Relaxed structures: amorphous Ge40Ga25Se30Te5

A learned potential made each cell by melting and quenching, and DFT then relaxed it at 0 K.

A cell of the glass, with its volume free (Ga24Ge39Se29Te5), relaxed in r2SCAN+rVV10:
97
Lattice="13.4087 0 0 0 13.4087 0 0 0 13.4087" pbc="T T T"
Ga 13.111 2.614 0.208
Se 4.903 11.299 0.241
Ge 0.03 5.046 0.43
Ge 3.533 1.847 0.457
Te 3.204 8.167 0.489
Ga 2.353 5.642 0.645
Se 9.244 5.8 0.599
Ga 7.119 4.632 0.792
Ge 12.962 9.32 1.092
Ge 10.945 2.044 1.258
Se 12.249 11.692 1.32
Ga 1.121 12.582 1.257
Te 7.513 2.183 1.492
Se 1.412 1.554 1.676
Se 8.613 12.083 1.746
Ga 7.993 9.772 1.939
Ge 10.424 4.278 2.246
Ge 5.104 1.946 2.385
Se 5.838 5.874 2.486
Ga 1.69 9.224 2.452
Ge 12.448 5.711 2.573
Ge 11.529 7.987 2.656
Ga 5.04 11.616 2.711
Se 2.463 4.695 2.976
Se 5.689 9.296 2.994
Se 2.432 11.512 2.985
Ge 9.179 8.228 3.297
Te 11.715 0.962 3.535
Ga 4.687 3.968 3.675
Ga 9.648 12.637 3.826
Ge 7.771 6.262 3.942
Ge 5.526 0.161 4.03
Ge 0.851 5.888 4.345
Ge 9.202 4.365 4.354
Ge 1.529 8.26 4.685
Ge 12.474 8.925 4.756
Ge 7.821 0.247 5.137
Se 11.074 11.036 5.162
Se 1.833 1.293 5.415
Ga 5.683 8.967 5.498
Ga 9.33 9.337 5.47
Ge 8.928 2.346 5.828
Ga 3.886 13.371 5.835
Se 5.041 3.467 5.963
Se 6.639 6.666 5.991
Ge 11.39 1.619 6.154
Ge 10.373 5.585 6.176
Ge 3.346 8.824 6.283
Ge 1.019 4.818 6.574
Se 11.142 7.896 6.569
Ge 12.137 3.96 6.69
Ge 7.412 10.189 6.679
Ge 2.858 11.218 6.67
Ga 2.813 3.096 6.761
Te 0.35 11.423 7.217
Ge 0.197 0.681 7.324
Ge 7.437 12.567 7.303
Ga 8.493 5.61 7.796
Ge 5.281 0.156 7.854
Se 8.192 3.165 7.953
Se 0.791 6.766 8.106
Ga 3.196 7.463 8.356
Se 4.264 5.283 8.815
Ge 7.641 9.104 8.866
Se 11.111 0.21 8.975
Se 2.872 2.118 9.108
Se 11.758 4.194 9.077
Ge 5.528 2.248 9.201
Te 3.855 11.754 9.182
Ga 8.878 12.71 9.289
Se 9.653 10.339 9.55
Ge 8.252 6.905 9.886
Ga 5.68 10.031 10.005
Ga 0.315 5.339 10.089
Ga 11.485 2.121 10.338
Ge 2.566 4.206 10.313
Ga 5.87 6.434 10.363
Se 0.217 9.427 10.419
Se 4.093 8.239 10.58
Ge 13.289 12.455 10.685
Se 0.217 1.772 11.396
Se 5.886 0.989 11.472
Ge 9.871 5.265 11.534
Ge 7.908 13.06 11.569
Se 9.58 2.632 11.662
Ge 12.302 6.062 11.958
Ga 10.162 10.016 11.974
Ge 6.687 10.98 12.04
Se 5.938 4.554 12.054
Ga 12.015 8.456 12.099
Se 1.812 11.936 12.428
Ge 11.384 12.167 12.404
Ga 1.309 9.416 12.505
Ge 3.598 4.067 12.631
Ga 4.012 13.263 12.581
Se 7.967 9.134 12.948
Ge 9.733 0.506 13.056

A cell of the glass, with its volume free (Ga26Ge41Se31Te5), relaxed in r2SCAN+rVV10:
103
Lattice="13.7534 0 0 0 13.7534 0 0 0 13.7534" pbc="T T T"
Se 4.366 2.365 0.012
Te 3.677 5.794 0.32
Se 9.932 2.164 0.409
Ge 7.416 7.118 0.601
Ga 0.443 8.077 0.719
Ge 2.929 8.227 0.929
Se 7.332 4.756 1.005
Ge 7.866 1.049 1.069
Ge 8.006 10.565 1.092
Ge 10.355 9.599 1.181
Ge 11.863 0.963 1.933
Ga 1.143 2.898 2.045
Ga 5.769 2.163 2.063
Ge 2.996 12.949 2.121
Ga 11.132 4.943 2.184
Ge 6.886 8.794 2.381
Ge 7.744 12.641 2.385
Ge 2.722 4.674 2.508
Ge 4.413 8.917 2.834
Se 5.358 13.508 2.776
Ge 8.852 4.462 2.889
Se 12.671 3.106 3.001
Ge 0.263 7.72 3.109
Se 1.825 0.912 3.506
Ga 8.213 2.209 3.542
Ge 10.39 8.792 3.493
Ge 4.659 3.651 3.558
Ge 11.839 6.797 3.634
Ge 2.991 10.815 3.652
Se 10.403 0.956 3.927
Ge 1.932 6.295 4.179
Ga 0.745 9.829 4.205
Te 13.094 12.094 4.224
Ge 9.331 12.534 4.371
Ge 8.132 8.415 4.526
Ge 7.984 5.945 4.608
Ge 4.122 7.304 4.713
Ge 5.613 5.365 4.94
Ge 3.384 2.169 5.016
Ge 10.921 10.686 5.065
Ga 7.121 1.301 5.566
Ge 3.375 12.093 5.719
Ge 4.826 0.377 5.918
Ge 12.37 6.02 5.957
Ge 0.988 5.431 6.317
Ga 1.027 12.764 6.306
Se 6.651 10.607 6.394
Se 8.866 13.616 6.516
Ga 1.786 3.142 6.559
Ge 0.525 9.112 6.607
Ga 8.834 5.219 6.771
Ge 9.708 9.042 6.86
Se 11.039 4.184 7.007
Se 0.253 1.22 7.136
Ge 4.201 7.984 7.06
Ge 4.389 10.366 7.166
Ga 5.407 4.689 7.306
Se 7.402 3.107 7.385
Se 12.113 7.973 7.388
Ga 1.9 7.34 7.651
Se 0.025 11.026 7.97
Ga 7.773 11.926 7.999
Se 3.406 3.799 8.319
Ga 5.958 6.785 8.337
Se 4.458 0.145 8.383
Se 10.011 11.025 8.502
Te 8.585 7.063 8.648
Ga 1.052 1.38 9.479
Ga 7.744 1.806 9.461
Ga 11.347 3.82 9.479
Se 4.136 10.718 9.501
Ge 6.579 13.404 9.512
Se 10.244 1.649 9.898
Te 0.12 3.863 9.873
Ge 3.442 1.779 10.074
Se 1.407 7.73 10.111
Ga 0.339 9.937 10.201
Ga 3.629 8.621 10.506
Se 13.356 13.308 10.463
Se 5.05 6.663 10.667
Ga 9.991 10.449 10.828
Se 7.654 9.579 10.917
Se 10.271 5.086 11.345
Se 11.953 9.105 11.255
Se 7.105 3.13 11.457
Ge 3.299 13.262 11.452
Ge 1.233 11.791 11.568
Ge 5.739 12.864 11.763
Ga 9.468 2.887 11.889
Se 9.71 12.5 12.033
Ge 1.572 4.31 12.308
Ga 6.361 7.951 12.283
Ga 7.447 11.342 12.614
Ge 12.152 13.661 12.711
Ga 6.354 1.203 12.801
Te 4.259 9.667 12.938
Se 13.702 6.063 13.061
Se 0.814 1.903 13.586
Ga 11.347 5.538 13.591
Se 9.729 7.613 13.585
Ga 12.521 9.68 13.64
Ge 2.848 0.481 13.664
Se 13.717 11.875 13.733

A cell of the glass, with its volume free (Ga24Ge39Se29Te5), relaxed in r2SCAN+rVV10:
97
Lattice="13.3547 0 0 0 13.3547 0 0 0 13.3547" pbc="T T T"
Ge 4.607 12.66 0.031
Ge 0.552 4.13 0.061
Ga 7.536 8.087 0.162
Te 12.961 9.738 0.364
Ge 4.187 4.991 0.749
Se 8.617 10.256 0.738
Ge 3.48 7.349 0.821
Ga 6.703 0.391 0.887
Ge 7.15 2.823 1.052
Ge 2.604 3.111 1.117
Ge 10.141 4.996 1.345
Ge 12.528 5.582 1.53
Ge 11.426 1.836 1.577
Se 3.571 11.196 1.728
Ge 0.442 12.061 1.695
Se 11.364 12.774 2.062
Ge 9.307 2.831 2.173
Ge 6.064 4.663 2.324
Ge 7.007 7.037 2.318
Ga 12.872 7.915 2.272
Ga 7.491 11.948 2.305
Se 1.663 1.776 3.092
Ge 9.192 6.466 3.085
Ge 3.504 7.741 3.242
Ge 5.305 10.984 3.445
Se 5.567 1.143 3.473
Ga 12.682 2.601 3.543
Te 10.79 8.403 3.837
Ge 1.284 8.653 3.811
Se 13.027 4.964 3.865
Ge 5.73 8.511 3.878
Ge 1.111 11.096 4.002
Se 3.278 5.525 4.3
Se 8.703 11.976 4.49
Ga 10.931 12.989 4.487
Ga 3.45 0.879 4.554
Ga 9.227 2.947 4.622
Ga 5.692 4.413 4.748
Ge 3.287 11.833 4.876
Ga 7.034 0.274 5.232
Se 9.068 5.321 5.221
Se 11.336 1.858 5.446
Ge 11.53 6.246 5.619
Ge 12.79 11.894 5.608
Se 0.687 7.613 5.996
Ge 5.958 7.725 6.247
Se 7.715 2.219 6.318
Ga 2.856 6.57 6.435
Se 3.809 2.248 6.546
Se 5.848 12.057 6.709
Se 11.764 10.114 6.93
Ga 5.887 5.303 7.024
Ge 0.676 0.166 7.054
Se 3.942 8.704 7.205
Se 0.017 4.285 7.332
Te 8.099 8.631 7.507
Se 2.536 12.017 7.5
Ga 1.55 2.461 7.609
Ga 4.405 0.288 7.884
Se 3.7 5.128 8.132
Se 9.121 12.793 8.134
Ge 0.327 8.905 8.207
Ga 7.509 11.1 8.264
Se 7.601 4.861 8.587
Ga 11.137 11.694 8.724
Te 11.541 7.217 8.856
Ge 12.874 0.005 9.223
Se 9.851 2.453 9.439
Ge 3.099 7.443 9.457
Ga 12.822 4.95 9.587
Ga 7.386 7.01 9.679
Se 5.473 0.899 9.981
Se 1.75 2.232 9.974
Se 6.499 10.469 10.409
Ga 11.261 0.973 10.729
Ga 7.708 1.946 10.663
Ge 5.17 7.036 10.766
Se 10.386 10.465 10.774
Se 2.474 9.676 10.859
Ga 3.918 2.599 10.952
Ge 11.059 3.881 11.038
Se 0.429 12.113 11.16
Te 1.271 5.812 11.391
Ge 11.305 8.128 11.445
Ge 8.923 7.384 11.574
Ge 5.01 4.718 11.713
Ga 8.212 11.218 11.89
Ga 4.445 10.577 12.058
Ge 7.264 3.799 12.188
Se 8.459 0.202 12.31
Ge 11.445 12.271 12.269
Ge 9.313 5.127 12.367
Ge 12.431 2.224 12.711
Ga 1.711 8.286 12.725
Ge 5.242 8.396 12.814
Ge 0.875 0.396 12.932
Ge 3.197 1.262 12.972

A cell of the glass, with its volume free (Ga26Ge41Se31Te5), relaxed in r2SCAN+rVV10:
103
Lattice="13.7277 0 0 0 13.7277 0 0 0 13.7277" pbc="T T T"
Ge 2.949 11.932 0.115
Se 11.175 1.114 0.313
Ga 4.401 8.437 0.291
Ge 5.309 12.628 0.448
Ga 5.252 4.825 0.469
Ge 11.533 7.009 0.574
Se 13.406 3.839 0.695
Ge 10.991 4.568 0.675
Ga 13.584 1.306 0.875
Ge 5.919 1.181 1.042
Ge 7.594 5.11 1.079
Se 3.366 6.328 1.086
Se 4.064 2.729 1.286
Se 7.865 7.503 1.91
Ge 0.229 9.471 2.055
Ge 2.339 10.849 2.201
Ge 4.512 9.686 2.333
Ga 8.562 11.281 2.277
Ge 6.112 11.458 2.523
Ge 10.207 7.66 2.598
Se 12.268 11.045 2.777
Ga 11.217 1.589 2.863
Ge 10.397 3.9 3.013
Ga 7.055 1.676 3.092
Ge 7.955 3.91 3.212
Se 2.64 13.048 3.21
Se 13.502 1.117 3.296
Te 9.157 13.722 3.438
Ga 2.882 6.592 3.479
Ge 10.194 9.956 3.5
Ge 0.662 7.855 3.941
Se 4.675 8.142 4.175
Ga 4.784 12.535 4.208
Te 2.534 4.071 4.343
Ge 10.566 5.956 4.321
Ge 6.629 5.343 4.781
Se 5.815 0.844 5.03
Ga 0.839 12.959 5.179
Ge 12.539 6.91 5.314
Se 1.095 9.86 5.418
Ga 4.15 2.437 5.75
Ga 9.805 9.836 5.939
Ge 8.696 6.056 5.984
Ga 3.364 9.188 5.976
Se 11.869 13.304 6.149
Ga 9.521 13.602 6.067
Se 7.823 8.367 6.29
Se 4.664 11.217 6.3
Te 12.538 2.969 6.708
Se 2.436 1.099 6.808
Se 8.711 2.046 6.785
Ga 2.171 5.158 6.774
Ge 13.556 5.407 6.898
Ge 11.575 8.47 6.937
Se 8.416 11.686 6.944
Te 5.636 4.122 7.031
Se 3.658 7.089 7.157
Ge 13.412 9.881 7.547
Ga 3.718 13.01 7.707
Ge 12.183 11.949 8.081
Ga 10.299 3.238 8.206
Ge 9.458 5.565 8.312
Ga 6.876 2.218 8.449
Ga 7.382 8.409 8.736
Se 5.822 13.452 8.697
Ga 9.851 11.862 8.948
Se 2.7 4.111 8.988
Ge 11.191 7.177 8.99
Se 5.224 9.386 9.146
Ga 13.274 1.969 9.205
Ge 13.327 6.061 9.205
Se 7.502 6.171 9.582
Ge 13.556 13.266 9.608
Ge 3.985 6.381 9.685
Ge 0.84 9.599 9.676
Te 2.165 11.974 9.669
Ge 1.615 7.299 10.002
Se 8.813 9.961 10.13
Ge 0.478 3.995 10.184
Ge 5.404 1.73 10.334
Se 10.906 2.078 10.286
Ge 9.598 0.001 10.613
Ga 10.886 8.821 10.727
Ge 7.336 0.612 11.412
Ga 5.606 10.16 11.364
Ge 12.941 9.975 11.55
Se 2.59 1.08 11.568
Se 4.943 4.401 11.844
Ge 13.055 12.406 11.901
Ge 6.81 12.08 12.338
Se 1.299 6.938 12.431
Se 3.251 9.962 12.375
Ga 1.058 4.458 12.525
Se 9.894 7.263 12.48
Se 6.262 8.017 12.49
Ge 8.972 4.455 12.726
Ge 10.719 12.808 12.661
Ga 3.059 3.161 12.751
Ge 1.225 13.573 13.124
Se 7.891 1.849 13.464
Ga 13.414 8.486 13.503
Ga 8.34 8.84 13.543
Ge 8.834 11.332 13.586

A cell of the glass, with its volume free (Ga24Ge39Se29Te5), relaxed in r2SCAN+rVV10:
97
Lattice="13.5482 0 0 0 13.5482 0 0 0 13.5482" pbc="T T T"
Se 2.474 1.131 0.058
Ga 0.998 9.952 0.31
Se 8.787 8.954 0.481
Se 12.131 9.578 0.529
Ge 5.073 10.323 0.639
Se 11.923 0.121 1.049
Ga 6.015 1.581 1.057
Ge 7.459 11.08 1.117
Se 5.149 3.992 1.23
Te 11.05 5.364 1.165
Ge 1.486 4.502 1.326
Ga 0.705 0.14 1.475
Ge 4.65 8.046 1.472
Ge 2.128 8.112 1.505
Se 8.358 2.282 1.636
Ga 7.524 4.602 1.693
Se 1.306 11.498 2.16
Ga 9.829 7.504 2.278
Ga 3.729 11.346 2.384
Se 5.268 13.385 2.618
Ge 13.205 5.243 2.725
Ge 11.845 8.928 2.86
Ge 3.449 4.341 3
Ge 0.298 7.538 3.186
Se 7.91 6.299 3.394
Se 1.102 0.987 3.692
Ge 5.874 7.91 3.731
Ga 8.46 1.796 4.121
Ge 12.247 1.812 4.083
Ge 11.839 10.958 4.306
Ga 2.926 2.413 4.373
Se 9.283 13.153 4.535
Ge 4.717 0.873 4.731
Se 9.779 3.652 4.777
Se 13.055 4.179 4.839
Ge 4.458 6.074 4.803
Te 3.67 10.229 4.785
Se 6.377 2.527 4.98
Ge 7.576 9.39 5.279
Ge 0.449 7.709 5.599
Ga 10.189 9.769 5.768
Se 0.104 10.129 5.923
Ga 4.644 12.338 6
Ga 1.707 3.544 6.084
Ge 2.761 7.301 6.27
Se 12.604 0.605 6.388
Se 10.407 7.275 6.353
Se 6.837 11.39 6.58
Ga 10.282 13.39 6.721
Ga 9.791 3.476 7.123
Ge 5.41 4.889 7.07
Se 6.82 8.05 7.185
Ge 12.607 6.56 7.371
Ge 13.538 2.567 7.493
Se 2.083 5.403 7.747
Se 4.683 2.671 7.904
Se 8.88 1.336 8.018
Ge 11.873 4.241 8.107
Te 10.265 11.139 8.113
Ga 8.812 7.15 8.184
Ge 3.537 8.533 8.304
Ga 5.524 10.12 8.336
Ga 12.804 10.364 8.292
Te 7.798 4.744 8.41
Se 4.477 12.769 8.438
Ge 4.373 6.252 8.841
Ge 12.962 8.106 9.239
Ge 1.132 1.94 9.529
Ge 2.462 13.386 9.598
Ge 0.662 11.71 9.891
Ge 1.719 8.216 9.991
Ga 5.176 3.205 10.134
Se 9.595 8.192 10.258
Te 12.701 0.312 10.437
Ga 9.256 1.242 10.439
Ga 11.902 4.555 10.517
Ge 5.956 10.634 10.736
Ge 0.757 3.983 10.919
Ga 11.66 6.934 10.95
Ge 4.259 5.214 11.158
Ge 2.003 6.082 11.228
Se 5.965 8.121 11.199
Se 7.08 2.25 11.267
Ga 1.636 10.123 11.546
Se 9.532 12.711 11.549
Se 10.459 2.918 11.798
Ge 3.613 13.33 11.819
Ga 8.156 7.712 12.116
Ge 3.904 10.889 12.08
Ge 7.392 11.992 12.289
Ge 5.917 0.465 12.411
Ga 12.293 1.594 12.811
Se 7.692 5.409 12.871
Ge 5.391 6.375 13.043
Ge 0.81 2.907 13.097
Ga 12.415 7.254 13.181
Ge 1.248 6.484 13.508

A cell of the glass, with its volume free (Ga26Ge41Se31Te5), relaxed in r2SCAN+rVV10:
103
Lattice="13.782 0 0 0 13.782 0 0 0 13.782" pbc="T T T"
Ge 11.679 13.329 0.152
Se 6.547 7.86 0.335
Ga 2.566 3.919 0.542
Ga 2.171 0.024 0.65
Ge 9.988 1.232 0.667
Ge 10.03 5.451 0.679
Ga 6.201 13.643 0.671
Ge 11.755 7.149 0.87
Ge 0.824 9.071 0.978
Se 0.281 4.259 1.063
Ge 3.197 9.801 1.134
Se 3.888 5.725 1.311
Ge 10.703 9.391 1.3
Se 3.364 1.933 1.682
Te 6.473 11.314 1.761
Ge 11.61 11.634 1.927
Ge 2.437 11.944 2.237
Ga 13.653 7.205 2.367
Se 6.688 1.5 2.677
Ga 7.109 7.978 2.782
Ga 9.084 1.009 2.893
Ge 2.165 6.262 2.879
Te 0.09 10.856 2.985
Ge 9.491 5.264 3.139
Se 7.046 5.478 3.195
Ge 9.332 8.867 3.234
Se 0.212 0.936 3.43
Se 2.981 8.613 3.371
Ge 10.061 12.579 3.708
Ga 2.193 2.277 3.8
Se 10.054 2.995 4.093
Ga 5.257 8.707 4.214
Ge 10.493 7.13 4.562
Ga 3.159 12.32 4.588
Se 9.007 10.702 4.741
Ge 2.076 4.545 4.765
Se 13.353 4.728 4.757
Ge 13.014 7.283 4.801
Ga 6.11 1.193 5.016
Se 5.189 11.046 5.173
Se 3.712 0.858 5.391
Ga 13.035 1.05 5.536
Ga 7.12 5.815 5.619
Se 11.296 13.135 5.821
Se 5.123 7.117 6.143
Se 6.729 3.383 6.257
Se 7.408 13.42 6.331
Ga 9.254 2.971 6.436
Se 2.182 8.205 6.367
Se 1.338 12.094 6.359
Ge 9.123 6.743 6.622
Ge 9.467 0.608 7.085
Ga 2.877 4.459 7.124
Ge 12.676 4.807 7.11
Ga 0.949 9.854 7.51
Ge 13.173 2.42 7.586
Ge 10.272 4.816 7.575
Se 12.487 8.884 7.641
Ge 5.498 11.364 7.658
Ge 5.605 8.792 8.011
Ga 4.989 3.697 8.135
Ge 2.091 6.59 8.143
Ge 2.982 12.181 8.239
Te 8.865 10.625 8.365
Se 1.619 2.599 8.509
Ga 13.488 6.73 8.514
Ge 7.986 8.168 8.458
Ga 10.312 0.301 9.419
Ge 4.008 7.436 9.398
Ga 11.131 9.827 9.424
Ge 2.163 0.385 9.602
Se 5.738 5.587 9.586
Se 1.835 10.524 9.624
Ge 12.214 1.828 9.749
Te 5.935 1.76 9.755
Ga 10.302 5.252 9.987
Se 11.997 12.144 10.016
Ge 12.6 5.995 10.588
Ge 8.696 6.973 10.575
Ge 13.733 0.151 10.73
Ga 13.35 3.743 10.906
Te 8.396 13.064 10.986
Ga 3.76 1.349 11.218
Se 9.653 3.208 11.19
Ge 10.363 8.553 11.328
Se 5.879 10.323 11.42
Ga 7.38 2.747 11.833
Ga 4.702 5.27 11.767
Se 3.383 7.349 11.769
Se 2.909 3.614 11.88
Ga 10.599 12.141 12.145
Ge 3.644 9.906 12.331
Ge 12.341 7.62 12.366
Se 13.716 9.619 12.608
Se 4.131 13.432 12.929
Ge 8.137 6.344 12.981
Ge 9.64 10.1 13.013
Ge 7.99 0.788 13.116
Ge 13.219 2.855 13.111
Ge 0.05 0.469 13.231
Se 6.446 4.521 13.264
Ge 7.229 10.081 13.349
Ga 10.78 3.299 13.424
